Relaxed structures: amorphous Si5Se63Te32

A learned potential made each cell by melting and quenching, and DFT then relaxed it at 0 K.

A cell of the glass, with its volume free (63 Se, 5 Si and 32 Te atoms), relaxed in r2SCAN+rVV10:
100
Lattice="14.8729 0 0 0 14.8729 0 0 0 14.8729" pbc="T T T"
Te 4.694 3.943 0.047
Te 9.154 14.044 0.021
Te 11.269 2.564 0.051
Te 14.018 6.929 0.066
Si 14.344 13.171 0.184
Te 4.335 9.93 0.578
Te 8.017 6.832 0.683
Se 11.675 7.667 0.84
Se 1.778 10.37 0.778
Se 8.968 3.105 1.039
Se 2.61 4.631 1.339
Te 9.383 10.172 1.316
Te 5.69 0.304 1.644
Se 3.565 6.842 1.753
Se 5.977 2.849 1.979
Se 14.051 4.094 1.969
Se 8.439 12.394 1.978
Se 0.456 9.139 2.388
Se 5.022 11.771 2.359
Se 14.718 12.861 2.439
Se 14.518 1.853 2.584
Te 11.915 10.513 2.706
Se 1.915 13.94 2.797
Se 11.892 4.405 2.85
Se 6.933 6.106 2.905
Se 10.019 0.645 3.119
Si 2.061 7.732 3.243
Se 3.218 12.228 3.747
Se 11.93 14.36 3.781
Se 10.151 7.401 4.096
Se 8.743 5.277 4.169
Se 1.021 5.969 4.281
Se 11.218 12.196 4.488
Se 7.35 2.849 4.825
Te 12.132 6.109 4.844
Se 3.259 8.591 5.006
Te 14.657 2.281 5.122
Se 4.592 4.996 5.165
Se 7.856 10.124 5.17
Te 7.268 12.546 5.404
Te 9.239 1.377 5.487
Te 14.031 9.105 5.483
Si 2.838 6.405 5.602
Se 2.209 2.013 5.775
Te 14.207 11.824 6.169
Se 1.985 14.753 6.851
Te 11.066 3.492 7.001
Se 5.253 12.179 6.975
Se 7.806 7.144 7.166
Si 4.63 5.248 7.441
Se 8.507 9.319 7.384
Se 2.436 5.903 7.786
Se 14.201 8.129 7.819
Te 1.59 11.511 7.773
Te 9.914 12.52 7.779
Te 14.391 0.595 7.869
Te 7.735 3.592 7.966
Se 5.571 7.229 8.069
Se 11.976 7.256 8.119
Te 5.31 14.268 8.402
Se 11.697 1.543 8.468
Se 5.176 3.343 8.517
Se 12.348 5.072 8.801
Te 12.208 11.451 8.914
Se 9.138 14.548 9.157
Se 1.997 2.832 10.002
Se 2.766 8.616 10.118
Se 0.709 11.927 10.081
Se 7.14 13.704 10.116
Se 8.504 3.968 10.405
Te 4.314 10.672 10.385
Te 0.578 0.706 10.49
Se 9.436 7.645 10.57
Se 0.287 6.039 10.784
Se 6.572 9.613 10.817
Se 7.698 6.096 10.969
Se 12.595 14.088 11.083
Se 11.516 10.732 11.304
Te 13.647 7.965 11.404
Se 4.896 1.112 11.622
Te 1.114 9.748 11.698
Se 3.748 13.872 11.653
Te 13.014 1.618 11.896
Se 3.224 2.707 12.015
Te 11.241 5.876 11.97
Se 10.336 1.729 12.77
Si 12.109 12.732 12.917
Se 6.516 8.722 12.998
Se 9.833 12.321 12.994
Te 1.42 5.468 13.095
Te 10.386 8.116 13.408
Se 12.71 4.724 13.83
Se 13.788 11.331 13.778
Te 8.125 4.571 13.944
Se 1.807 7.84 13.881
Te 3.076 13.314 14.015
Se 0.887 14.682 14.115
Se 6.742 14.791 14.262
Se 6.942 10.5 14.473
Se 12.337 14.184 14.852

A cell of the glass, with its volume free (63 Se, 5 Si and 32 Te atoms), relaxed in r2SCAN+rVV10:
100
Lattice="14.7972 0 0 0 14.7972 0 0 0 14.7972" pbc="T T T"
Se 3.347 6.11 0.054
Se 4.445 14.741 0.146
Se 14.631 5.883 0.311
Se 12.472 0.581 0.392
Se 9.766 3.861 0.427
Si 7.566 4.589 0.355
Se 4.07 12.594 0.74
Se 6.086 2.925 0.906
Se 9.469 12.013 1.002
Se 3.003 9.531 1.191
Te 14.46 2 1.439
Se 13.203 10.605 1.47
Se 8.875 9.881 1.689
Se 10.567 0.537 1.819
Te 5.137 8.377 1.8
Te 1.82 4.826 2.089
Se 7.614 6.087 2.097
Se 11.328 6.836 2.168
Si 9.722 5.216 2.256
Te 7.285 14.704 2.405
Te 14.421 8.597 2.499
Te 6.532 10.706 2.629
Te 10.911 13.088 2.912
Se 7.011 2.386 3.016
Te 2.538 13.172 2.994
Se 3.107 0.712 3.119
Se 1.758 9.65 3.27
Se 4.029 3.944 3.492
Se 10.016 3.979 4.156
Se 10.867 7.62 4.41
Se 4.375 11.897 4.36
Se 13.614 5.216 4.493
Se 13.248 0.178 4.714
Te 6.913 13.666 4.932
Se 1.205 2.453 5.118
Si 11.448 5.508 5.094
Se 13.552 11.312 5.261
Si 2.916 4.054 5.415
Se 7.63 9.775 5.36
Se 2.267 6.234 5.567
Se 11.282 11.148 5.657
Se 9.209 14.652 5.732
Se 7.855 7.369 5.895
Se 12.296 1.761 6.08
Se 5.218 1.589 6.208
Te 2.282 11.558 6.412
Te 14.203 3.601 6.524
Te 14.245 13.373 6.603
Se 3.931 9.577 6.877
Se 4.208 3.556 7.238
Se 5.948 6.967 7.192
Te 11.191 9.053 7.313
Se 11.27 5.177 7.359
Te 8.697 4.642 7.451
Te 6.809 10.961 7.47
Se 13.607 8.533 7.651
Te 1.278 6.28 7.928
Te 8.75 0.841 8.1
Se 2.439 0.103 8.297
Te 6.015 0.453 8.337
Se 8.99 11.941 8.473
Se 0.746 11.428 8.578
Te 0.874 2.048 9.076
Se 3.529 9.189 9.199
Se 3.401 6.836 9.265
Se 6.821 7.532 9.291
Se 13.431 0.954 9.417
Se 8.093 5.507 9.714
Te 9.891 10.008 9.86
Te 2.156 13.061 10.01
Se 12.076 7.031 10.201
Te 13.952 8.865 10.521
Se 8.664 2.533 10.857
Se 6.17 11.321 10.941
Te 12.934 12.719 11.127
Te 0.902 5.443 11.415
Se 3.092 4.049 11.465
Se 5.963 14.772 11.656
Se 14.033 3.65 11.836
Te 13.975 0.372 11.945
Te 6.374 2.537 12.049
Se 8.152 10.693 12.051
Se 9.433 13.919 12.131
Se 10.152 1.358 12.275
Se 3.202 9.189 12.344
Te 11.308 6.021 12.377
Se 4.364 7.211 12.654
Se 4.661 11.057 12.732
Te 7.435 8.046 12.783
Se 6.957 5.324 13.123
Se 14.152 8.54 13.208
Se 12.003 11.833 13.305
Se 7.402 13.969 13.336
Se 2.58 0.257 13.374
Se 1.029 11.574 13.641
Te 10.086 8.083 13.668
Te 3.048 3.662 13.979
Si 13.805 10.606 14.031
Te 13.345 3.916 14.517
Te 0.668 13.981 14.654

A cell of the glass, with its volume free (63 Se, 5 Si and 32 Te atoms), relaxed in r2SCAN+rVV10:
100
Lattice="14.6493 0 0 0 14.6493 0 0 0 14.6493" pbc="T T T"
Se 7.312 4.606 0.001
Se 12.998 4.22 0.063
Te 3.834 7.768 0.099
Se 6.752 12.413 0.241
Se 1.176 13.358 0.678
Si 1.439 1.003 0.76
Te 8.512 8.974 1.13
Se 3.602 1.594 1.195
Se 7.545 2.579 1.177
Te 10.844 3.416 1.164
Te 3.315 4.184 1.29
Se 3.231 9.878 1.367
Se 14.217 9.534 1.55
Se 11.872 9.001 1.671
Se 9.949 5.744 1.758
Te 14.145 5.652 1.934
Se 12.146 12.716 1.975
Se 0.081 1.681 2.468
Se 6.286 11.917 2.501
Te 11.577 0.45 2.598
Se 6.748 9.232 2.986
Te 2.197 12.844 3.029
Se 5.767 5.555 3.161
Se 1.99 5.009 3.35
Te 6.589 3.171 3.632
Te 8.966 0.055 3.673
Si 11.08 6.021 3.718
Te 8.759 11.945 3.754
Se 11.399 8.305 3.875
Se 3.493 9.07 3.899
Se 12.931 4.699 3.963
Se 7.348 7.044 4.118
Te 13.107 11.87 4.167
Te 1.629 0.792 4.364
Se 5.291 14.338 4.773
Se 0.095 7.424 5.085
Te 1.374 9.64 5.134
Te 9.582 2.995 5.19
Se 3.618 5.093 5.304
Se 10.889 11.501 5.478
Se 9.927 5.525 5.621
Se 3.78 12.808 5.851
Te 5.223 10.611 6.008
Se 11.902 2.252 6.114
Se 0.603 2.852 6.173
Te 14.417 14.079 6.438
Te 6.667 0.65 6.623
Se 8.956 9.079 6.628
Se 5.724 3.133 6.751
Te 6.764 7.694 6.904
Se 2.07 4.463 7.013
Te 10.453 13.795 7.388
Te 14.364 6.701 7.511
Te 3.365 7.617 7.552
Se 12.876 10.255 7.677
Se 6.697 11.936 7.749
Se 12.158 7.976 7.81
Te 1.798 0.772 7.866
Se 7.483 4.05 7.944
Si 11.294 2.579 8.287
Si 8.079 10.258 8.426
Se 12.717 13.427 8.445
Se 10.721 4.771 8.728
Se 0.382 10.241 8.658
Se 9.666 1.146 8.982
Se 3.466 9.613 9.133
Se 4.627 5.745 9.224
Se 2.713 13.3 9.192
Se 6.909 8.629 9.508
Se 13.189 2.44 9.594
Se 9.613 11.214 9.784
Se 5.464 1.824 10.054
Se 1.68 3.46 10.398
Si 12.176 4.31 10.428
Te 6.596 4.095 10.566
Se 0.356 10.861 10.928
Te 2.815 5.684 11.034
Se 13.529 6.027 10.999
Te 0.908 13.412 10.978
Te 11.372 7.625 11.242
Se 3.611 8.8 11.396
Te 8.81 9.502 11.736
Se 7.624 13.715 11.746
Se 11.388 14.624 11.813
Te 2.525 1.656 11.928
Se 5.77 0.494 11.973
Se 5.02 10.511 12.118
Se 10.953 3.621 12.214
Se 12.249 10.94 12.515
Te 9.684 5.837 12.677
Se 12.719 13.171 13.115
Te 5.18 4.674 13.193
Te 9.333 0.218 13.294
Se 0.488 1.882 13.545
Te 3.127 11.592 13.543
Se 10.075 10.857 13.571
Se 7.356 7.803 13.916
Se 0.094 8.782 14.034
Se 1.383 6.826 14.204
Se 4.704 13.427 14.431

A cell of the glass, with its volume free (63 Se, 5 Si and 32 Te atoms), relaxed in r2SCAN+rVV10:
100
Lattice="14.7607 0 0 0 14.7607 0 0 0 14.7607" pbc="T T T"
Te 12.5 9.322 0.241
Se 8.267 8.947 0.351
Se 9.109 2.249 0.494
Se 3.867 8.968 0.471
Se 0.294 9.256 0.634
Se 3.069 1.447 0.708
Se 9.307 6.844 0.813
Te 12.259 3.043 1.042
Te 5.355 10.929 1.108
Te 5.265 6.867 1.218
Te 3.347 4.968 1.502
Se 7.876 13.251 1.465
Se 0.021 3.056 1.618
Te 0.209 13.875 1.673
Te 5.471 1.401 1.783
Te 13.114 12.066 2.522
Se 0.605 7.984 2.603
Te 8.511 0.779 2.668
Te 10.637 6.916 2.948
Se 11.441 14.033 2.937
Se 7.664 4.66 3.059
Se 10.051 10.635 3.401
Se 1.831 9.851 3.473
Se 4.601 14.299 3.513
Se 5.164 11.114 3.62
Si 14.197 3.494 3.776
Se 12.012 3.794 3.903
Se 2.788 4.371 3.98
Te 6.446 8.903 4.243
Si 10.164 12.755 4.335
Se 1.984 1.096 4.456
Se 5.965 3.768 4.45
Se 0.689 5.311 4.491
Se 1.65 13.378 4.606
Te 8.624 6.421 4.804
Se 8.248 13.741 4.845
Se 13.254 9.425 5.242
Se 14.67 1.8 5.274
Te 4.111 7.446 5.419
Si 11.074 10.106 5.384
Se 14.325 13.023 5.522
Se 12.985 7.124 5.679
Se 2.38 9.518 5.658
Se 5.392 14.652 5.664
Se 8.487 2.58 6.168
Se 5.895 5.382 6.166
Se 11.215 12.194 6.324
Se 9.902 8.623 6.596
Te 7.541 10.195 6.748
Se 3.55 0.66 7.044
Se 10.419 1.638 7.119
Se 12.059 3.327 7.194
Te 3.406 3.682 7.576
Se 4.999 10.927 7.621
Se 0.187 13.835 7.782
Si 13.544 7.042 7.935
Se 7.063 2.875 8.01
Te 2.481 6.379 7.95
Se 0.098 5.22 8.328
Te 6.971 7.683 8.53
Se 0.031 8.836 8.57
Se 13.148 0.136 8.822
Se 7.118 0.695 8.911
Se 13.072 10.394 9.049
Se 11.606 6.659 9.143
Se 1.822 2.536 9.241
Te 4.68 14.408 9.221
Si 5.575 9.64 9.392
Te 9.048 10.901 9.395
Te 12.234 4.217 9.606
Te 2.283 12.286 9.669
Se 9.602 13.398 9.891
Se 6.057 5.865 10.233
Te 12.06 13.381 10.596
Te 9.379 2.987 10.735
Se 3.878 8.803 10.657
Se 6.821 11.038 10.801
Te 3.765 2.208 10.98
Se 12.715 9.895 11.32
Se 0.531 12.795 11.537
Se 9.195 6.856 11.779
Te 3.857 11.167 11.757
Te 7.014 1.878 11.97
Se 3.701 4.539 12.127
Se 6.906 6.819 12.204
Te 0.304 10.333 12.24
Se 14.279 7.065 12.406
Se 4.691 14.18 12.533
Te 10.21 4.643 12.724
Se 14.5 1.032 13.051
Se 1.622 4.103 13.196
Te 9.726 9.794 13.182
Se 12.945 2.814 13.261
Te 8.432 13.494 13.806
Se 1.171 6.277 13.916
Se 12.453 6.978 13.866
Se 10.578 12.1 13.918
Te 2.872 14.022 14.226
Se 13.573 13.976 14.163
Te 6.971 3.329 14.353

A cell of the glass, with its volume free (63 Se, 5 Si and 32 Te atoms), relaxed in r2SCAN+rVV10:
100
Lattice="14.8006 0 0 0 14.8006 0 0 0 14.8006" pbc="T T T"
Se 5.123 7.517 0.324
Se 8.643 1.329 0.358
Se 6.398 2.055 0.4
Se 13.082 11.12 0.43
Se 3.905 14.377 0.422
Se 2.488 12.47 0.451
Te 0.367 9.506 0.695
Se 9.827 10.687 1.142
Se 6.552 4.224 1.319
Si 12.671 5.483 1.272
Se 1.83 2.533 1.355
Se 11.992 7.663 1.355
Te 5.766 11.305 1.503
Se 8.099 7.3 1.706
Se 10.941 4.053 1.755
Se 9.131 14.429 1.919
Se 3.222 0.831 2.255
Se 14.545 2.088 2.3
Te 12.353 12.168 2.614
Se 3.217 5.335 2.693
Te 7.784 9.709 2.712
Se 14.397 5.624 2.79
Se 14.426 13.622 3.07
Se 3.233 7.678 3.246
Se 5.273 4.325 3.317
Si 13.038 7.389 3.416
Te 2.976 11.322 3.494
Se 6.025 14.038 3.532
Se 9.409 1.764 3.969
Se 14.332 9.145 4.074
Se 11.772 1.562 4.401
Se 0.262 2.165 4.612
Se 0.902 12.468 4.623
Se 11.358 6.727 4.798
Se 6.154 1.176 4.931
Te 10.276 9.444 4.871
Se 6.649 12.236 4.873
Te 7.09 6.821 5.144
Te 1.558 7.792 5.184
Te 9.369 12.263 5.2
Te 13.863 4.284 5.563
Se 3.289 4.041 6.013
Se 3.376 10.994 6.042
Te 8.38 0.806 6.139
Te 12.345 12.23 6.242
Se 8.326 8.696 6.402
Te 11.866 0.287 6.574
Te 3.488 13.491 6.704
Te 9.833 4.02 6.95
Se 7.476 5.023 6.939
Te 3.545 6.223 7.315
Te 3.917 2.078 7.535
Te 11.47 6.064 7.809
Se 13.35 3.168 7.873
Te 6.006 13.385 7.873
Te 0.053 1.075 7.961
Se 0.406 10.142 8.016
Se 1.068 5.807 8.174
Te 8.884 11.715 8.445
Se 13.622 8.607 8.914
Te 11.583 12.452 8.881
Se 6.553 7.881 9.005
Se 2.049 2.029 9.283
Se 5.186 9.681 9.342
Se 5.886 3.664 9.544
Se 9.734 2.087 9.707
Se 1.85 10.788 9.721
Te 0.632 13.125 9.74
Se 11.194 5.643 10.437
Te 8.717 8.308 10.504
Te 5.102 13.376 10.524
Te 0.636 6.252 10.58
Se 12.342 9.551 10.693
Se 7.555 4.88 10.796
Se 8.396 10.783 10.88
Si 10.983 3.478 11.043
Se 4.982 2.417 11.322
Se 12.998 2.393 11.33
Se 4.064 8.788 11.312
Se 9.838 0.359 11.403
Se 6.321 0.481 11.626
Te 2.121 4.19 11.778
Se 1.494 14.326 11.757
Se 12.656 13.32 12.181
Si 11.923 0.625 12.343
Se 13.001 8.173 12.45
Se 6.231 5.505 12.609
Se 9.841 3.8 13.027
Te 6.636 8.035 13.017
Se 0.173 9.485 12.971
Te 3.497 10.828 12.983
Se 5.933 11.359 13.717
Te 0.068 13.214 13.653
Te 2.815 7.673 14.016
Se 13.373 4.643 14.078
Se 1.98 5.244 14.105
Se 8.896 7.589 14.373
Si 11.539 3.319 14.471
Se 11.971 1.083 14.604
Te 8.945 12.655 14.758

A cell of the glass, with its volume free (63 Se, 5 Si and 32 Te atoms), relaxed in r2SCAN+rVV10:
100
Lattice="14.7185 0 0 0 14.7185 0 0 0 14.7185" pbc="T T T"
Se 2.694 0.728 0.114
Te 13.886 14.341 0.081
Se 1.516 6.936 0.195
Se 4.612 6.742 0.352
Te 9.635 12.555 0.497
Se 10.493 1.944 0.765
Te 4.724 14.033 0.98
Se 11.838 5.706 1.213
Se 0.381 12.34 1.21
Si 13.245 3.933 1.518
Se 2.71 9.893 1.64
Te 6.579 3.352 1.691
Se 10.692 9.065 1.939
Te 8.378 1.266 2.022
Se 7.991 6.52 2.011
Te 6.776 11.74 1.982
Si 1.456 8.074 2.176
Se 12.24 2.093 2.423
Se 14.007 8.597 2.711
Si 13.123 6.48 2.938
Se 14.713 4.814 3.037
Se 8.675 8.515 3.045
Se 0.583 13.166 3.353
Te 4.67 6.538 3.535
Se 3.075 2.525 3.832
Te 3.314 13.469 3.795
Se 10.332 12.421 4.042
Se 2.23 7.197 4.124
Te 5.718 10.051 4.152
Se 10.391 4.859 4.32
Se 5.223 2.374 4.692
Te 5.983 14.557 4.655
Se 11.808 6.743 4.814
Te 8.126 5.473 5.297
Se 11.684 13.878 5.275
Se 14.309 1.382 5.467
Se 9.326 10.861 5.505
Se 7.053 11.538 5.742
Se 0.207 10.715 5.929
Te 10.218 1.16 5.995
Te 1.969 1.81 6.101
Se 5.05 6.302 6.103
Se 14.227 8.508 6.289
Se 2.457 13.523 6.283
Te 13.131 3.584 6.361
Se 5.407 8.518 6.79
Te 2.572 10.951 6.936
Se 7.864 3.603 7.01
Te 2.117 5.229 7.124
Se 5.836 0.474 7.599
Se 8.069 8.249 7.957
Se 0.006 4.105 8.215
Se 12.991 11.532 8.382
Se 7.232 13.509 8.518
Se 4.028 3.392 8.625
Te 11.075 5.175 8.561
Se 2.223 7.339 8.577
Te 10.219 0.737 8.737
Te 10.685 8.054 8.743
Te 14.505 8.049 8.865
Te 0.05 13.371 8.92
Te 9.743 10.94 9.087
Te 8.426 4.546 9.343
Se 5.287 10.345 9.264
Se 1.872 11.69 9.39
Se 1.584 1.248 9.655
Se 12.439 1.446 9.741
Te 5.64 1.846 9.918
Te 5.285 5.509 9.859
Si 7.075 8.937 9.955
Se 5.934 12.425 10.163
Se 11.729 11.93 10.387
Te 3.338 0.222 11.007
Te 12.318 3.831 10.996
Te 1.436 4.708 11.249
Se 8.535 10.151 11.21
Se 6.52 7.39 11.447
Te 9.186 13.77 11.519
Se 0.539 7.084 11.582
Se 12.332 9.178 11.627
Se 3.766 5.274 11.977
Se 14.502 13.653 12.388
Se 9.515 4.769 12.485
Te 12.678 6.737 12.463
Se 3.382 9.457 12.554
Se 0.578 11.408 12.713
Se 9.886 7.011 12.809
Se 7.191 14.618 12.821
Se 3.583 1.882 13.022
Se 8.435 1.925 12.998
Se 13.057 2.18 13.146
Se 11.045 13.566 13.372
Se 13.479 10.189 13.494
Te 7.071 4.013 13.655
Se 3.957 12.205 13.988
Se 14.538 3.507 14.399
Te 5.827 10.463 14.395
Si 3.192 8.533 14.535
Se 6.971 7.183 14.681
Se 9.913 10.025 14.684
